Relaxed structures from a DFT study of these cases:
- an O vacancy with 2 N in place of 2 O beside it near the interface of amorphous Al2O3 on amorphous InGaZnO4
- an O vacancy near the interface of amorphous Al2O3 on amorphous InGaZnO4

They can include metastable forms and reference structures, such as a clean host or a free molecule. Learned potentials proposed many of the starting structures, and made any amorphous part.

A periodic cell (Al52Ga20In20N2O155Zn20, charge +4), relaxed in r2SCAN:
269
Lattice="11 0 0 0 11 0 0 0 25.6374" pbc="T T T"
O 0.279 9.938 0.224
Ga 8.229 3.783 0.329
O 7.556 9.508 0.261
O 5.548 7.159 0.41
In 2.554 3.948 0.506
Zn 6.941 0.295 0.681
Zn 3.575 0.547 0.659
Ga 5.657 5.33 1.042
O 8.881 5.364 1.09
In 3.502 7.502 1.105
O 1.349 7.741 1.145
In 9.412 9.123 1.07
O 5.972 3.29 1.162
In 10.91 6.153 1.185
O 3.813 5.373 1.353
O 3.137 2.212 1.634
O 9.092 2.726 1.616
Zn 10.998 2.895 1.649
O 3.338 9.826 1.575
O 0.429 0.98 1.738
Zn 1.461 9.673 1.844
O 0.897 4.493 2.194
O 5.827 0.337 2.339
O 9.645 7.56 2.534
O 8.803 10.653 2.454
Ga 5.802 2.166 2.56
O 6.349 5.626 2.827
Zn 8.406 5.863 2.962
Ga 10.389 0.313 3.098
O 4.284 7.719 3.076
Ga 2.855 2.032 3.429
Zn 8.862 2.877 3.523
O 0.41 9.742 3.515
In 4.265 9.904 3.469
O 1.051 6.731 3.734
O 7.147 2.13 3.845
O 4.6 2.724 3.879
Zn 4.956 4.732 3.935
Ga 1.316 4.888 3.99
Ga 10.736 7.997 3.975
In 7.374 10.943 4.123
O 2.905 0.373 4.162
O 9.356 4.577 4.212
Zn 2.87 7.138 4.288
In 6.005 7.352 4.299
O 1.647 3.023 4.35
O 6.016 9.415 4.445
O 10.11 1.481 4.493
O 3.191 5.211 4.583
O 7.918 6.901 4.942
O 2.963 8.85 5.142
Zn 1.607 10.21 5.072
O 8.781 10.064 5.436
Ga 5.738 2.429 5.477
O 6.158 4.267 5.526
Zn 0.159 2.901 5.643
O 10.63 8.113 5.786
O 0.834 4.892 5.934
In 8.304 5.011 5.915
O 6.609 0.903 5.963
O 5.055 6.835 6.136
In 2.804 4.035 6.374
In 9.771 0.516 6.496
In 8.629 8.244 6.528
O 4.178 2.327 6.584
Zn 0.272 6.537 6.749
O 0.805 10.716 6.771
In 3.864 8.311 6.943
O 9.756 2.612 7.027
Zn 2.791 0.899 7.149
O 1.531 2.485 7.156
Zn 5.641 5.356 7.31
O 9.351 6.319 7.366
O 4.126 10.375 7.436
O 7.444 4.42 7.729
O 1.711 7.676 7.652
O 7.012 8.797 7.727
In 6.317 10.82 7.685
O 4.007 4.5 8.046
Ga 0.796 9.293 7.98
O 8.43 0.398 8.158
In 8.106 2.535 8.462
Ga 4.426 2.698 8.539
O 6.1 1.888 8.668
In 0.243 3.07 8.721
O 10.126 9.078 8.767
Zn 8.419 5.585 9.001
O 4.194 8.229 9.032
O 3.338 1.202 9.132
O 6.007 6.007 9.228
O 1.946 9.768 9.412
Ga 3.873 10.118 9.422
O 10.922 1.196 9.585
O 9.43 3.91 9.55
Zn 2.295 7.533 9.576
In 6.385 8.072 9.567
O 5.74 10.365 9.813
Zn 1.64 0.589 10.034
O 1.64 3.944 9.987
In 9.376 10.922 10.006
Ga 4.747 5.235 10.317
O 8.364 7.029 10.295
Ga 9.987 7.929 10.298
O 4.564 3.384 10.393
O 0.542 6.983 10.441
Zn 6.138 1.307 10.55
O 8.126 1.584 10.6
O 3.261 6.375 10.784
Ga 2.868 3.042 11.093
O 9.63 9.394 11.437
In 9.138 3.13 11.526
O 2.291 1.41 11.643
In 1.168 5.333 11.587
O 3.618 9.391 11.557
O 6.089 8.2 11.664
Ga 4.386 7.41 11.975
O 5.384 5.749 12.091
O 5.44 0.921 12.246
Zn 5.502 10.014 12.155
O 10.933 3.613 12.292
Zn 7.38 6.452 12.268
O 2.77 4.199 12.529
O 8.011 4.57 12.457
O 10.47 0.627 12.816
Ga 1.187 1.294 13.047
Ga 2.485 9.238 13.025
Ga 10.321 9.763 13.153
Zn 4.378 4.629 13.439
O 0.73 8.51 13.357
O 3.432 7.689 13.508
O 0.531 5.704 13.596
Ga 6.026 1.676 13.778
O 8.258 7.357 13.781
O 7.858 2.025 13.903
O 1.924 10.785 13.884
O 5.819 3.494 13.956
Al 7.647 3.902 14.068
Al 0.055 4.05 14.065
O 6.26 10.023 14.12
O 0.856 2.449 14.379
Ga 7.734 8.976 14.46
Al 0.676 7.142 14.562
In 9.552 1.183 14.793
O 9.427 3.786 14.805
N 9.337 10.012 14.799
O 7.276 5.346 15.085
O 4.061 5.652 15.203
Al 3.769 7.559 15.337
O 3.587 9.496 15.294
O 5.1 1.209 15.369
Al 5.122 10.417 15.414
Al 8.626 6.499 15.543
O 5.619 7.53 15.472
O 2.042 6.907 15.627
O 10.278 7.285 15.626
Al 2.106 10.443 15.65
O 3.02 3.416 15.811
Al 5.701 5.698 15.883
O 0.658 4.318 16.012
Al 2.452 5.131 16.04
Al 1.413 2.557 16.111
O 2.215 1.007 16.347
O 8.096 8.202 16.289
Al 9.957 8.937 16.289
O 0.685 9.598 16.319
Al 4.532 2.691 16.368
O 10.533 1.94 16.554
Al 9.87 3.708 16.628
O 5.644 4.036 16.736
O 8.897 5.194 17.005
Al 6.434 8.092 16.984
O 5.634 9.785 16.962
O 7.914 2.741 17.249
O 3.943 7.696 17.418
Al 7.248 4.415 17.479
O 6.552 6.24 17.458
O 2.52 5.275 17.835
O 2.82 10.207 17.803
O 4.192 1.97 17.958
Al 4.267 9.312 18.009
O 1.522 2.627 18.076
Al 1.112 9.581 18.075
Al 2.595 1.046 18.181
O 10.168 9.101 18.324
Al 7.784 1.528 18.431
O 10.228 3.528 18.47
Al 2.796 6.888 18.474
Al 10.863 1.833 18.596
O 1.374 7.93 18.596
Al 1.208 4.337 18.665
O 6.699 8.354 18.725
O 0.839 0.228 18.782
O 9.292 0.831 18.847
O 0.121 5.715 18.891
N 6.347 0.521 19.066
Al 7.203 6.678 19.131
Al 9.437 5.032 19.21
Al 10.69 7.398 19.206
O 7.513 4.676 19.279
O 8.95 6.819 19.272
Al 4.903 1.637 19.538
Al 9.489 10.222 19.596
O 4.577 9.378 19.757
Al 6.39 9.666 19.874
O 3.357 0.817 20.022
O 3.501 6.734 20.11
O 0.42 1.949 20.42
O 1.882 4.242 20.365
O 6.019 6.345 20.404
O 8.066 9.822 20.436
O 5.945 2.85 20.468
O 6.179 0.469 20.629
Al 0.908 0.233 20.684
O 1.865 9.688 20.709
Al 6.177 4.619 20.791
O 9.754 4.739 20.946
O 0.026 7.486 20.96
Al 3.543 10.187 21
Al 2.918 5.449 21.14
O 10.383 10.42 21.067
Al 4.926 7.526 21.189
Al 1.25 3.013 21.492
O 6.187 8.798 21.564
O 4.361 4.564 21.685
Al 6.725 1.781 21.85
Al 0.004 5.817 21.805
Al 1.548 8.177 21.758
O 3.505 8.496 22.031
Al 7.641 9.63 22.142
O 1.767 6.328 22.16
O 8.349 2.421 22.267
O 7.179 4.862 22.309
Al 8.891 4.291 22.441
O 1.05 0.437 22.478
O 2.654 2.489 22.51
O 3.96 0.027 22.627
O 0.4 4.011 22.647
O 6.99 0.148 22.927
Al 4.128 3.347 22.927
Al 10.606 10.273 22.87
O 5.058 6.749 23.03
O 5.614 2.392 23.109
O 9.73 5.988 23.079
O 9.072 9.135 23.051
Al 2.506 0.867 23.257
O 0.73 8.866 23.27
Al 6.496 5.866 23.612
Al 4.088 8.102 23.655
Al 5.382 10.942 23.715
Al 9.239 7.501 23.79
Al 8.798 1.825 23.904
O 10.059 0.6 24.167
O 7.512 7.239 24.155
O 9.333 3.614 24.257
O 5.323 9.248 24.28
Al 0.122 3.968 24.359
O 4.063 3.517 24.683
O 2.788 8.024 24.772
O 2.189 0.53 24.917
Al 5.731 2.719 25.005
O 6.567 4.687 24.993
Al 1.005 8.4 25.019
O 5.22 0.886 25.221
O 7.528 2.014 25.154
O 0.99 5.197 25.233
O 10.23 7.677 25.25
Al 6.529 8.308 25.194
O 0.643 2.604 25.354
Al 0.493 0.762 25.496

A periodic cell (Al52Ga20In20N2O155Zn20, charge +4), relaxed in r2SCAN:
269
Lattice="11 0 0 0 11 0 0 0 25.6374" pbc="T T T"
O 0.289 9.931 0.231
Ga 8.231 3.76 0.343
O 7.577 9.503 0.282
O 5.564 7.152 0.416
In 2.565 3.947 0.511
Zn 6.928 0.281 0.677
Zn 3.595 0.538 0.665
Ga 5.676 5.327 1.057
O 8.898 5.342 1.082
In 3.519 7.498 1.118
O 1.363 7.731 1.148
In 9.431 9.12 1.102
O 6.007 3.282 1.179
In 10.924 6.141 1.173
O 3.831 5.369 1.363
O 3.154 2.212 1.62
O 9.094 2.707 1.636
O 3.367 9.801 1.559
Zn 10.999 2.881 1.656
O 0.435 0.969 1.752
Zn 1.492 9.672 1.837
O 0.906 4.478 2.188
O 5.815 0.328 2.313
O 9.677 7.528 2.536
O 8.838 10.607 2.539
Ga 5.838 2.142 2.572
O 6.383 5.625 2.838
Zn 8.432 5.841 2.953
Ga 10.426 0.304 3.142
O 4.351 7.719 3.082
Ga 2.894 2.024 3.415
In 4.341 9.909 3.434
O 0.448 9.721 3.506
Zn 8.881 2.835 3.55
O 1.121 6.721 3.72
O 7.166 2.076 3.873
O 4.634 2.713 3.881
Zn 4.998 4.725 3.949
Ga 1.354 4.873 3.971
Ga 10.789 7.968 3.959
O 2.955 0.355 4.114
O 9.347 4.556 4.2
In 7.471 10.936 4.244
O 1.684 3.002 4.344
Zn 2.935 7.13 4.296
In 6.076 7.369 4.319
O 10.12 1.463 4.533
O 6.074 9.436 4.457
O 3.222 5.196 4.569
O 7.973 6.927 4.988
Zn 1.668 10.199 5.022
O 3.032 8.849 5.132
Ga 5.75 2.396 5.498
O 6.171 4.235 5.537
Zn 0.153 2.863 5.623
O 8.851 10.093 5.601
O 10.705 8.091 5.761
O 0.837 4.851 5.889
In 8.306 5.012 5.903
O 6.674 0.923 6.056
O 5.09 6.808 6.125
In 2.807 3.987 6.328
O 4.166 2.275 6.569
In 8.736 8.248 6.646
In 9.844 0.495 6.719
Zn 0.315 6.497 6.709
O 0.916 10.715 6.741
In 3.946 8.313 6.931
O 9.74 2.611 7.049
O 1.515 2.479 7.147
Zn 2.771 0.859 7.152
Zn 5.627 5.331 7.326
O 9.415 6.246 7.339
O 4.162 10.361 7.475
O 1.809 7.597 7.579
O 7.434 4.434 7.728
O 6.993 8.78 7.737
Ga 0.862 9.208 7.848
In 6.354 10.82 7.772
O 3.98 4.468 8.011
O 8.435 0.402 8.356
O 10.145 8.88 8.422
In 8.076 2.551 8.472
Ga 4.379 2.684 8.529
O 6.067 1.908 8.692
In 0.241 3.109 8.707
Zn 8.431 5.593 8.962
O 4.193 8.2 9.038
O 3.301 1.194 9.124
O 5.962 5.973 9.253
O 1.92 9.712 9.345
O 10.913 1.164 9.404
O 9.434 3.949 9.537
Zn 2.302 7.457 9.514
Ga 3.846 10.079 9.452
In 6.362 8.047 9.564
O 5.695 10.391 9.883
Zn 1.596 0.532 9.954
O 1.613 3.955 10.006
Ga 10.022 7.953 10.056
O 8.375 7.078 10.195
In 9.366 0.196 10.333
O 0.532 6.94 10.347
O 4.506 3.36 10.408
Ga 4.731 5.212 10.38
Zn 6.035 1.396 10.581
O 8.026 1.788 10.678
O 3.218 6.363 10.803
Ga 2.803 3.009 11.112
O 9.83 9.405 11.185
In 9.057 3.359 11.534
O 3.557 9.395 11.537
O 2.146 1.385 11.591
In 1.152 5.347 11.6
O 6.045 8.199 11.656
Ga 4.357 7.406 11.992
O 5.325 5.749 12.12
Zn 7.581 6.73 12.185
Zn 5.453 10.048 12.153
O 5.405 0.981 12.295
O 10.899 3.597 12.308
O 8.058 4.841 12.5
O 2.733 4.159 12.561
O 10.298 0.492 12.656
Ga 1.003 1.188 12.959
Ga 2.355 9.198 12.953
Ga 10.025 9.463 13.093
O 8.526 8.108 13.239
Zn 4.346 4.633 13.44
O 0.631 8.451 13.382
O 3.372 7.714 13.506
O 0.505 5.679 13.617
Ga 6.059 1.781 13.782
O 7.893 2.149 13.815
O 1.854 10.757 13.825
O 5.879 3.619 13.99
Al 0.03 4.023 14.082
Al 7.692 4.068 14.066
O 6.203 10.081 14.132
O 0.708 2.319 14.364
Ga 7.713 9.127 14.521
Al 0.619 7.107 14.603
In 9.552 1.209 14.728
O 9.407 3.818 14.868
N 9.337 10.108 14.903
O 7.393 5.583 15.03
O 4.068 5.666 15.21
Al 3.739 7.579 15.326
O 3.562 9.521 15.317
O 5.125 1.278 15.368
Al 5.074 10.479 15.424
O 5.593 7.561 15.456
O 2.017 6.888 15.638
Al 2.061 10.445 15.572
O 10.212 7.275 15.695
O 3.01 3.397 15.776
Al 5.749 5.734 15.822
O 0.663 4.27 15.986
Al 2.459 5.117 16.034
Al 8.623 6.462 16.01
Al 1.397 2.513 16.09
O 2.226 0.977 16.334
O 8.046 8.219 16.264
Al 9.979 9.001 16.312
O 0.719 9.569 16.328
Al 4.535 2.719 16.371
O 10.527 1.91 16.587
Al 9.875 3.634 16.667
O 5.668 4.079 16.7
Al 6.378 8.124 16.977
O 5.616 9.821 16.962
O 8.893 5.091 17.146
O 7.871 2.702 17.307
O 6.653 6.257 17.415
O 3.972 7.699 17.436
Al 7.198 4.348 17.58
O 2.532 5.256 17.829
O 2.84 10.219 17.871
O 4.205 1.995 17.962
Al 4.275 9.321 18.038
O 1.535 2.608 18.067
Al 1.15 9.574 18.083
Al 2.607 1.042 18.181
O 10.175 9.091 18.317
Al 7.778 1.455 18.447
O 10.243 3.493 18.506
Al 2.811 6.873 18.474
Al 10.87 1.804 18.605
O 1.389 7.916 18.59
Al 1.219 4.316 18.671
O 6.68 8.357 18.716
O 0.836 0.211 18.792
O 9.295 0.799 18.868
O 0.123 5.697 18.855
N 6.325 0.494 19.089
Al 7.207 6.693 19.146
Al 9.445 5.016 19.211
O 8.956 6.815 19.226
Al 10.71 7.381 19.203
O 7.481 4.682 19.329
Al 4.904 1.641 19.549
Al 9.507 10.193 19.61
O 4.584 9.354 19.791
Al 6.393 9.653 19.899
O 3.37 0.818 20.033
O 3.495 6.725 20.116
O 0.436 1.933 20.428
O 1.887 4.234 20.37
O 6.01 6.354 20.404
O 8.077 9.789 20.439
O 5.943 2.845 20.477
Al 0.913 0.22 20.695
O 6.196 0.455 20.651
O 1.871 9.677 20.715
Al 6.166 4.624 20.817
O 9.754 4.75 20.948
O 0.034 7.475 20.954
Al 3.544 10.185 21.014
O 10.388 10.409 21.084
Al 2.916 5.444 21.152
Al 4.92 7.535 21.195
Al 1.255 3.003 21.5
O 6.199 8.789 21.584
O 4.365 4.561 21.692
Al 0.007 5.817 21.814
Al 1.551 8.164 21.764
Al 6.733 1.78 21.858
O 3.507 8.491 22.046
O 1.77 6.317 22.176
Al 7.655 9.623 22.155
O 8.356 2.421 22.269
O 7.183 4.866 22.321
Al 8.897 4.292 22.447
O 1.063 0.423 22.489
O 2.66 2.487 22.523
O 3.968 0.023 22.636
O 0.395 3.998 22.649
O 7.005 0.145 22.936
Al 4.135 3.344 22.937
Al 10.616 10.264 22.886
O 5.065 6.743 23.038
O 5.625 2.397 23.114
O 9.738 5.983 23.091
O 9.082 9.127 23.065
Al 2.515 0.863 23.271
O 0.736 8.852 23.277
Al 6.501 5.866 23.63
Al 4.1 8.097 23.668
Al 5.393 10.934 23.717
Al 9.249 7.495 23.806
Al 8.808 1.819 23.906
O 10.068 0.593 24.172
O 7.522 7.236 24.169
O 9.337 3.606 24.263
O 5.339 9.243 24.292
Al 0.126 3.955 24.363
O 4.074 3.514 24.691
O 2.8 8.016 24.781
O 2.198 0.524 24.929
Al 5.743 2.72 25.012
O 6.569 4.679 25.002
Al 1.018 8.391 25.027
O 5.228 0.887 25.214
O 7.538 2.005 25.157
O 1.005 5.185 25.227
Al 6.546 8.307 25.209
O 10.24 7.672 25.264
O 0.641 2.594 25.362
Al 0.501 0.754 25.509

A periodic cell (Al52Ga20In20N2O155Zn20, charge +4), relaxed in r2SCAN:
269
Lattice="11 0 0 0 11 0 0 0 25.6374" pbc="T T T"
O 0.27 9.931 0.222
Ga 8.194 3.783 0.297
O 7.558 9.514 0.282
O 5.547 7.159 0.409
In 2.549 3.961 0.489
Zn 6.857 0.285 0.61
Zn 3.616 0.54 0.672
Ga 5.654 5.334 1.049
O 8.87 5.367 1.035
In 10.9 6.145 1.145
In 3.501 7.513 1.127
O 1.34 7.728 1.144
In 9.41 9.127 1.115
O 5.996 3.301 1.159
O 3.809 5.384 1.355
O 3.347 9.775 1.535
O 3.116 2.234 1.593
O 9.063 2.748 1.59
Zn 10.977 2.884 1.643
O 0.418 0.974 1.718
Zn 1.479 9.675 1.83
O 5.612 0.383 2.127
O 0.858 4.498 2.193
Ga 5.81 2.14 2.543
O 9.689 7.522 2.539
O 8.851 10.547 2.626
O 6.375 5.658 2.826
Zn 8.418 5.849 2.903
Ga 10.442 0.312 3.125
O 4.36 7.758 3.095
Ga 2.898 2.038 3.39
In 4.395 9.956 3.379
Zn 8.816 2.857 3.499
O 0.477 9.738 3.528
O 7.13 1.994 3.85
O 1.163 6.752 3.761
O 4.63 2.734 3.862
Zn 5.005 4.75 3.964
Ga 1.332 4.885 3.966
Ga 10.808 7.981 3.957
O 2.967 0.357 4.062
O 9.269 4.579 4.162
O 1.691 3.005 4.338
In 6.116 7.432 4.274
O 10.064 1.552 4.395
Zn 2.975 7.159 4.356
O 6.168 9.513 4.372
In 7.643 10.972 4.448
O 3.213 5.21 4.559
O 7.986 6.993 5.011
Zn 1.716 10.22 5.03
O 3.106 8.89 5.182
Ga 5.76 2.387 5.476
O 6.19 4.224 5.507
Zn 0.11 2.719 5.588
O 10.714 8.086 5.765
O 8.985 10.182 5.836
O 0.778 4.806 5.86
In 8.276 5.054 5.883
O 6.68 0.945 6.142
O 5.146 6.841 6.082
In 2.768 3.962 6.277
O 4.165 2.281 6.542
Zn 0.298 6.463 6.663
In 8.75 8.259 6.679
O 1.049 10.656 6.807
In 4.078 8.373 6.939
O 1.469 2.439 7.074
O 9.746 2.476 7.104
In 9.991 0.339 7.233
Zn 2.789 0.885 7.241
Zn 5.642 5.374 7.318
O 9.408 6.267 7.348
O 1.849 7.498 7.563
O 7.452 4.428 7.708
O 6.959 8.805 7.74
O 4.137 10.407 7.654
O 3.961 4.553 7.918
Ga 0.985 9.118 7.874
In 6.32 10.862 7.891
Ga 4.424 2.813 8.445
In 8.058 2.547 8.489
O 10.233 8.935 8.452
O 8.353 0.353 8.595
O 6.04 1.927 8.692
In 0.244 3.096 8.675
Zn 8.445 5.587 8.978
O 4.258 8.063 9.024
O 3.136 1.634 9.157
O 10.875 1.056 9.295
O 6.078 5.936 9.31
Zn 2.361 7.138 9.402
O 1.97 9.709 9.378
O 9.451 3.929 9.534
In 6.45 8.013 9.582
Ga 3.851 9.818 9.596
Zn 1.611 0.511 9.9
O 1.598 4.011 9.93
O 5.62 10.398 9.982
Ga 10.088 7.987 10.089
O 8.438 7.115 10.188
O 4.638 3.41 10.386
O 0.58 6.942 10.386
Ga 4.87 5.231 10.49
In 9.347 0.301 10.56
Zn 5.946 1.594 10.629
O 7.942 1.887 10.728
O 3.297 6.305 10.836
Ga 2.845 2.94 10.865
O 9.892 9.429 11.292
O 2.119 1.377 11.528
In 9.127 3.35 11.551
In 1.226 5.323 11.623
O 3.547 9.339 11.573
O 6.04 8.221 11.656
Ga 4.349 7.434 12.022
Zn 5.491 10.097 12.102
O 5.395 5.811 12.231
O 5.351 1.014 12.316
O 10.948 3.695 12.308
Zn 7.429 6.61 12.25
O 2.808 4.052 12.409
O 10.172 0.949 12.501
O 8.03 4.763 12.502
Ga 0.965 1.288 12.88
Ga 2.294 9.164 12.959
Ga 9.942 9.128 13.138
O 8.429 7.95 13.293
Zn 4.298 4.586 13.426
O 0.614 8.328 13.417
O 3.314 7.678 13.517
O 0.68 5.626 13.703
O 1.67 10.734 13.747
Ga 6.002 1.786 13.814
O 7.819 2.121 13.944
O 5.84 3.621 14.019
Al 0.046 4.022 14.098
Al 7.674 4.025 14.081
O 6.157 10.081 14.114
O 0.732 2.336 14.355
Ga 7.636 9.094 14.506
In 9.54 1.177 14.658
Al 0.639 7.048 14.686
O 9.411 3.82 14.843
N 9.329 10.048 14.775
O 7.372 5.562 15.017
O 4.037 5.659 15.195
O 3.488 9.539 15.25
Al 3.714 7.571 15.326
O 5.065 1.268 15.379
O 5.575 7.558 15.422
Al 5.01 10.478 15.402
Al 1.975 10.458 15.494
O 2.018 6.897 15.736
O 10.176 7.246 15.7
O 2.987 3.387 15.771
Al 5.726 5.714 15.788
O 0.64 4.252 16.032
Al 2.45 5.101 16.045
Al 8.568 6.45 16.031
Al 1.375 2.498 16.087
O 2.193 0.953 16.309
O 8.02 8.247 16.252
Al 9.936 8.985 16.282
O 0.668 9.567 16.295
Al 4.508 2.718 16.375
O 10.488 1.877 16.545
Al 9.852 3.607 16.648
O 5.631 4.087 16.712
O 5.567 9.811 16.93
Al 6.336 8.121 16.963
O 8.868 5.061 17.135
O 7.829 2.686 17.301
O 6.666 6.27 17.372
O 3.981 7.695 17.424
Al 7.173 4.331 17.572
O 2.535 5.232 17.838
O 2.814 10.201 17.863
O 4.169 1.986 17.956
Al 4.253 9.319 18.041
Al 1.121 9.565 18.05
O 1.505 2.581 18.051
Al 2.58 1.019 18.166
O 10.147 9.084 18.289
Al 7.748 1.442 18.442
Al 2.792 6.868 18.446
O 10.211 3.466 18.489
Al 10.842 1.784 18.6
Al 1.196 4.299 18.645
O 1.365 7.906 18.554
O 6.653 8.358 18.697
O 0.807 0.193 18.775
O 0.099 5.681 18.818
O 9.267 0.784 18.853
N 6.292 0.48 19.07
Al 7.188 6.693 19.128
Al 9.423 5.005 19.183
O 8.937 6.809 19.189
Al 10.693 7.366 19.174
O 7.452 4.689 19.312
Al 4.874 1.63 19.538
Al 9.489 10.179 19.596
O 4.562 9.342 19.789
Al 6.371 9.646 19.892
O 3.338 0.804 20.017
O 3.462 6.733 20.096
O 1.854 4.224 20.349
O 0.415 1.918 20.415
O 5.925 2.842 20.443
O 5.98 6.357 20.377
O 8.056 9.781 20.424
O 6.166 0.45 20.634
Al 0.896 0.205 20.683
O 1.846 9.66 20.699
Al 6.136 4.625 20.795
O 9.73 4.752 20.922
O 0.015 7.465 20.925
Al 3.515 10.174 21.004
Al 2.885 5.441 21.119
O 10.368 10.401 21.071
Al 4.893 7.534 21.181
Al 1.231 2.995 21.485
O 6.181 8.784 21.574
O 4.337 4.562 21.652
Al 6.712 1.785 21.835
Al 10.983 5.811 21.794
Al 1.527 8.153 21.751
O 3.484 8.484 22.041
Al 7.637 9.621 22.141
O 8.338 2.418 22.244
O 1.746 6.307 22.156
O 7.163 4.874 22.292
Al 8.874 4.29 22.422
O 1.053 0.411 22.476
O 2.639 2.486 22.507
O 3.944 0.02 22.607
O 0.366 3.993 22.628
O 6.98 0.145 22.91
Al 4.11 3.357 22.911
Al 10.598 10.261 22.875
O 5.045 6.737 23.021
O 5.612 2.435 23.074
O 9.717 5.987 23.07
O 9.062 9.128 23.053
Al 2.501 0.863 23.264
O 0.711 8.84 23.265
Al 6.487 5.871 23.606
Al 4.077 8.084 23.663
Al 5.366 10.917 23.678
Al 9.232 7.497 23.795
Al 8.789 1.819 23.884
O 10.05 0.594 24.151
O 9.312 3.609 24.235
O 7.503 7.242 24.155
Al 0.103 3.952 24.343
O 5.32 9.237 24.278
O 4.056 3.542 24.663
O 2.777 8.005 24.774
O 2.194 0.525 24.924
Al 5.721 2.734 24.974
O 6.555 4.686 24.976
Al 0.999 8.392 25.021
O 5.187 0.91 25.131
O 7.509 2.006 25.124
O 0.983 5.182 25.209
Al 6.531 8.31 25.203
O 0.618 2.595 25.341
O 10.214 7.679 25.257
Al 0.494 0.755 25.491
